Relaxed structures: Fm-3m Ar(111) on P212121 BeO2H2(001)

5 cells of Ar(111) on 3 of BeO2H2(001), with [1-21] along [110]; the film is strained by +4.8% and −0.2% in the plane and −1.8% along its normal. The learned potential PET-MAD placed the film on the substrate, for up to three pairs of terminations. DFT then relaxed up to 6 Å on each side of the interface, with the rest of the substrate held and the rest of the film rigid, and the same atoms of each slab alone.

The interface (Ar35Be30H60O60), relaxed in r2SCAN+rVV10:
185
Lattice="4.4319 4.5644 0 -8.8638 4.5644 0 0 0 51.2" pbc="T T F"
H -0.778 2.675 6.549
H -5.21 7.24 6.549
H -0.778 7.24 6.549
O -0.562 1.785 6.836
O -4.994 6.35 6.836
O -0.562 6.35 6.836
Be -1.663 1.133 7.634
Be -6.095 5.698 7.634
Be -1.663 5.698 7.634
H -3.701 1.938 7.673
H 0.731 1.938 7.673
H -3.701 6.503 7.673
O -5.893 4.243 8.106
O -1.461 4.243 8.106
O 2.971 4.243 8.106
O -2.865 1.91 8.243
O 1.567 1.91 8.243
O -2.865 6.474 8.243
H -4.958 4.068 8.316
H -0.526 4.068 8.316
H 3.906 4.068 8.316
Be -2.363 3.239 9.02
Be 2.069 3.239 9.02
Be -2.363 7.803 9.02
H -7.879 5.046 9.411
H -3.447 5.046 9.411
H 0.985 5.046 9.411
O -3.608 4.101 9.575
O 0.824 4.101 9.575
O -3.608 8.665 9.575
O -1.399 2.744 10.246
O -5.831 7.308 10.246
O -1.399 7.308 10.246
H -1.199 1.801 10.394
H -5.631 6.365 10.394
H -1.199 6.365 10.394
Be -4.592 3.645 10.792
Be -0.16 3.645 10.792
Be -4.592 8.21 10.792
H -2.8 2.614 11.399
H 1.632 2.614 11.399
H -2.8 7.178 11.399
O -0.74 0.413 11.507
O -5.171 4.977 11.507
O -0.74 4.977 11.507
O -3.692 2.695 11.798
O 0.74 2.695 11.798
O -3.692 7.259 11.798
H -6.064 4.896 11.905
H -1.632 4.896 11.905
H 2.8 4.896 11.905
Be 0.158 1.366 12.51
Be -4.274 5.93 12.51
Be 0.158 5.93 12.51
H -7.672 4.073 12.903
H -3.24 4.073 12.903
H 1.192 4.073 12.903
O -7.468 5.019 13.054
O -3.037 5.019 13.054
O 1.395 5.019 13.054
O -0.821 1.827 13.729
O -5.253 6.392 13.729
O -0.821 6.392 13.729
H -1.024 2.773 13.881
H -5.456 7.338 13.881
H -1.024 7.338 13.881
Be -6.489 5.481 14.273
Be -2.058 5.481 14.273
Be 2.374 5.481 14.273
H 0.584 1.95 14.878
H -3.848 6.515 14.878
H 0.584 6.515 14.878
O -5.908 4.152 14.986
O -1.476 4.152 14.986
O 2.955 4.152 14.986
O -2.955 1.87 15.277
O 1.476 1.87 15.277
O -2.955 6.434 15.277
H -5.016 4.232 15.384
H -0.584 4.232 15.384
H 3.848 4.232 15.384
Be -2.374 3.199 15.989
Be 2.058 3.199 15.989
Be -2.374 7.763 15.989
H -7.84 5.056 16.381
H -3.408 5.056 16.381
H 1.024 5.056 16.381
O -3.611 4.11 16.533
O 0.821 4.11 16.533
O -3.611 8.674 16.533
O -1.395 2.737 17.208
O -5.827 7.301 17.208
O -1.395 7.301 17.208
H -1.192 1.791 17.36
H -5.624 6.355 17.36
H -1.192 6.355 17.36
Be -4.59 3.648 17.752
Be -0.158 3.648 17.752
Be -4.59 8.212 17.752
H -2.8 2.614 18.357
H 1.632 2.614 18.357
H -2.8 7.178 18.357
O -0.74 0.413 18.464
O -5.171 4.977 18.464
O -0.74 4.977 18.464
O -3.692 2.695 18.755
O 0.74 2.695 18.755
O -3.692 7.259 18.755
H -6.064 4.896 18.863
H -1.632 4.896 18.863
H 2.8 4.896 18.863
Be 0.159 1.365 19.475
Be -4.272 5.929 19.474
Be 0.16 5.929 19.475
H -7.663 4.078 19.855
H -3.23 4.078 19.857
H 1.202 4.078 19.858
O -7.469 5.02 20.023
O -3.037 5.02 20.024
O 1.395 5.02 20.025
O -0.828 1.819 20.69
O -5.256 6.379 20.693
O -0.826 6.384 20.69
H -0.981 2.764 20.867
H -5.41 7.324 20.871
H -0.981 7.328 20.869
Be -6.499 5.513 21.247
Be -2.067 5.517 21.247
Be 2.364 5.516 21.248
H 0.529 1.779 21.947
H -3.906 6.343 21.945
O -6 4.181 22.026
O -1.566 4.186 22.026
O 2.87 4.184 22.023
H 0.528 6.342 21.952
O -2.97 1.958 22.166
O 1.464 1.955 22.164
O -2.972 6.519 22.165
Be -2.767 3.409 22.642
Be 1.671 3.405 22.639
H -5.167 4.213 22.601
H -0.734 4.218 22.6
H 3.701 4.211 22.6
Be -2.766 7.968 22.644
O -3.867 4.065 23.442
O 0.571 4.062 23.437
O -3.865 8.619 23.448
H 0.802 4.943 23.744
H -3.641 4.952 23.735
H -8.072 4.937 23.754
Ar -3.891 2.085 26.299
Ar 3.142 3.992 26.344
Ar -6.455 4.919 26.338
Ar -2.986 5.926 26.335
Ar -0.423 3.034 26.497
Ar -3.394 3.967 29.486
Ar -6.069 6.721 29.532
Ar -0.749 1.198 29.572
Ar 0.143 4.892 29.577
Ar -2.511 7.631 29.555
Ar -1.369 3.281 32.53
Ar 2.176 4.194 32.53
Ar -7.574 5.107 32.53
Ar -4.029 6.02 32.53
Ar -0.483 6.933 32.53
Ar -0.778 1.151 35.465
Ar -3.438 3.89 35.465
Ar 0.108 4.803 35.465
Ar -6.097 6.628 35.465
Ar -2.551 7.541 35.465
Ar -2.847 1.76 38.4
Ar 0.699 2.672 38.4
Ar -5.506 4.498 38.4
Ar -1.96 5.411 38.4
Ar -4.619 8.15 38.4
Ar -1.365 3.361 41.492
Ar 2.18 4.274 41.492
Ar -7.57 5.187 41.492
Ar -4.025 6.1 41.492
Ar -0.479 7.013 41.492
Ar -0.765 1.217 44.535
Ar -3.424 3.955 44.535
Ar 0.121 4.868 44.535
Ar -6.083 6.694 44.535
Ar -2.538 7.607 44.535

The strained slab of Fm-3m Ar(111) alone (Ar35), relaxed in r2SCAN+rVV10:
35
Lattice="4.4319 4.5644 0 -8.8638 4.5644 0 0 0 32" pbc="T T F"
Ar -1.386 3.391 6.964
Ar 2.169 4.303 6.972
Ar -7.58 5.215 6.96
Ar -4.045 6.124 6.964
Ar -0.501 7.031 6.968
Ar -0.792 1.248 9.995
Ar -3.458 3.969 9.999
Ar 0.102 4.897 9.996
Ar -6.111 6.714 9.994
Ar -2.572 7.625 9.991
Ar -1.425 3.245 13.034
Ar 2.121 4.158 13.034
Ar -7.629 5.071 13.034
Ar -4.084 5.984 13.034
Ar -0.538 6.897 13.034
Ar -0.834 1.115 15.969
Ar -3.493 3.854 15.969
Ar 0.053 4.767 15.969
Ar -6.152 6.592 15.969
Ar -2.607 7.505 15.969
Ar -2.902 1.724 18.904
Ar 0.643 2.637 18.904
Ar -5.561 4.462 18.904
Ar -2.016 5.375 18.904
Ar -4.675 8.114 18.904
Ar -1.421 3.326 21.996
Ar 2.125 4.239 21.996
Ar -7.625 5.151 21.996
Ar -4.08 6.064 21.996
Ar -0.534 6.977 21.996
Ar -0.82 1.181 25.04
Ar -3.479 3.919 25.04
Ar 0.066 4.832 25.04
Ar -6.138 6.658 25.04
Ar -2.593 7.571 25.04

The interface (Ar35Be30H60O60), relaxed in r2SCAN+rVV10:
185
Lattice="4.4319 4.5644 0 -8.8638 4.5644 0 0 0 53.76" pbc="T T F"
H -3.756 1.941 7.43
H 0.676 1.941 7.43
H -3.756 6.505 7.43
O -2.976 1.761 7.956
O 1.456 1.761 7.956
O -2.976 6.325 7.956
H -7.759 4.983 8.744
H -3.327 4.983 8.744
H 1.105 4.983 8.744
Be -2.541 2.905 8.833
Be 1.891 2.905 8.833
Be -2.541 7.47 8.833
O -7.876 4.099 9.192
O -3.444 4.099 9.192
O 0.988 4.099 9.192
O -1.291 2.715 9.742
O -5.723 7.279 9.742
O -1.291 7.279 9.742
H -1.019 1.787 9.867
H -5.451 6.351 9.867
H -1.019 6.351 9.867
Be -4.52 3.678 10.303
Be -0.088 3.678 10.303
Be -4.52 8.243 10.303
O -0.699 0.407 11.042
O -5.131 4.972 11.042
O -0.699 4.972 11.042
H -2.764 2.579 11.079
H 1.667 2.579 11.079
H -2.764 7.144 11.079
O -3.683 2.691 11.369
O 0.749 2.691 11.369
H -6.043 4.883 11.37
H -1.611 4.883 11.37
H 2.821 4.883 11.37
O -3.683 7.255 11.369
Be 0.156 1.354 12.073
Be -4.276 5.918 12.073
Be 0.156 5.918 12.073
H -7.672 4.073 12.464
H -3.24 4.073 12.464
H 1.192 4.073 12.464
O -7.468 5.019 12.615
O -3.037 5.019 12.615
O 1.395 5.019 12.615
O -0.821 1.827 13.291
O -5.253 6.392 13.291
O -0.821 6.392 13.291
H -1.024 2.773 13.442
H -5.456 7.338 13.442
H -1.024 7.338 13.442
Be -6.489 5.481 13.835
Be -2.058 5.481 13.835
Be 2.374 5.481 13.835
H 0.584 1.95 14.44
H -3.848 6.515 14.44
H 0.584 6.515 14.44
O -5.908 4.152 14.547
O -1.476 4.152 14.547
O 2.955 4.152 14.547
O -2.955 1.87 14.838
O 1.476 1.87 14.838
O -2.955 6.434 14.838
H -5.016 4.232 14.945
H -0.584 4.232 14.945
H 3.848 4.232 14.945
Be -2.374 3.199 15.55
Be 2.058 3.199 15.55
Be -2.374 7.763 15.55
H -7.84 5.056 15.943
H -3.408 5.056 15.943
H 1.024 5.056 15.943
O -3.611 4.11 16.094
O 0.821 4.11 16.094
O -3.611 8.674 16.094
O -1.395 2.737 16.77
O -5.827 7.301 16.77
O -1.395 7.301 16.77
H -1.192 1.791 16.921
H -5.624 6.355 16.921
H -1.192 6.355 16.921
Be -4.59 3.648 17.313
Be -0.158 3.648 17.313
Be -4.59 8.212 17.313
H -2.8 2.614 17.918
H 1.632 2.614 17.918
H -2.8 7.178 17.918
O -0.74 0.413 18.026
O -5.171 4.977 18.026
O -0.74 4.977 18.026
O -3.692 2.695 18.317
O 0.74 2.695 18.317
O -3.692 7.259 18.317
H -6.064 4.896 18.424
H -1.632 4.896 18.424
H 2.8 4.896 18.424
Be 0.158 1.366 19.029
Be -4.274 5.93 19.029
Be 0.158 5.93 19.029
H -7.672 4.073 19.421
H -3.24 4.073 19.421
H 1.192 4.073 19.421
O -7.468 5.019 19.573
O -3.037 5.019 19.573
O 1.395 5.019 19.573
O -0.821 1.827 20.248
O -5.253 6.392 20.248
O -0.821 6.392 20.248
H -1.024 2.769 20.391
H -5.458 7.333 20.391
H -1.025 7.333 20.391
Be -6.491 5.489 20.796
Be -2.059 5.488 20.796
Be 2.372 5.489 20.795
H 0.605 1.959 21.486
O -5.9 4.16 21.514
O -1.467 4.158 21.513
O 2.965 4.162 21.515
H -3.828 6.523 21.484
H 0.602 6.522 21.483
O -2.921 1.873 21.822
O 1.513 1.873 21.824
H -4.975 4.259 21.793
H -0.543 4.256 21.791
H 3.89 4.259 21.794
O -2.918 6.436 21.822
Be -2.308 3.159 22.573
Be 2.125 3.161 22.575
Be -2.308 7.725 22.573
H -7.668 5.06 23.01
H -3.237 5.056 23.011
H 1.19 5.059 23.008
O -7.939 4.131 23.14
O -3.509 4.128 23.143
O 0.922 4.13 23.14
O -1.225 2.738 23.68
O -5.658 7.311 23.687
O -1.228 7.306 23.683
H -1.114 1.862 24.142
Be -4.755 3.933 24.056
Be -0.323 3.93 24.053
H -5.553 6.433 24.149
H -1.124 6.43 24.148
Be -4.75 8.5 24.057
O -0.74 0.515 24.947
O -5.185 5.075 24.943
O -0.755 5.07 24.941
H -5.957 4.892 25.482
H -1.523 4.881 25.484
H 2.921 4.897 25.489
Ar -0.735 2.474 27.834
Ar 2.805 3.207 27.835
Ar -7.01 4.234 28.015
Ar -3.35 5.176 27.97
Ar 0.211 6.128 28.024
Ar -1.187 0.622 31.069
Ar -0.319 4.274 31.115
Ar -6.516 6.121 31.146
Ar -3.859 3.377 31.169
Ar -2.965 7.005 31.161
Ar 0.321 2.232 34.12
Ar -5.884 4.058 34.12
Ar -2.338 4.971 34.12
Ar 1.207 5.884 34.12
Ar -4.997 7.709 34.12
Ar -1.157 0.711 37.055
Ar -3.816 3.449 37.055
Ar -0.27 4.362 37.055
Ar -6.475 6.188 37.055
Ar -2.929 7.101 37.055
Ar -1.748 2.841 39.99
Ar 1.798 3.753 39.99
Ar -7.952 4.666 39.99
Ar -4.407 5.579 39.99
Ar -0.861 6.492 39.99
Ar 0.317 2.152 43.082
Ar -5.888 3.977 43.082
Ar -2.342 4.89 43.082
Ar 1.203 5.803 43.082
Ar -5.002 7.629 43.082
Ar -1.17 0.645 46.126
Ar -3.829 3.384 46.126
Ar -0.284 4.296 46.126
Ar -6.488 6.122 46.126
Ar -2.943 7.035 46.126
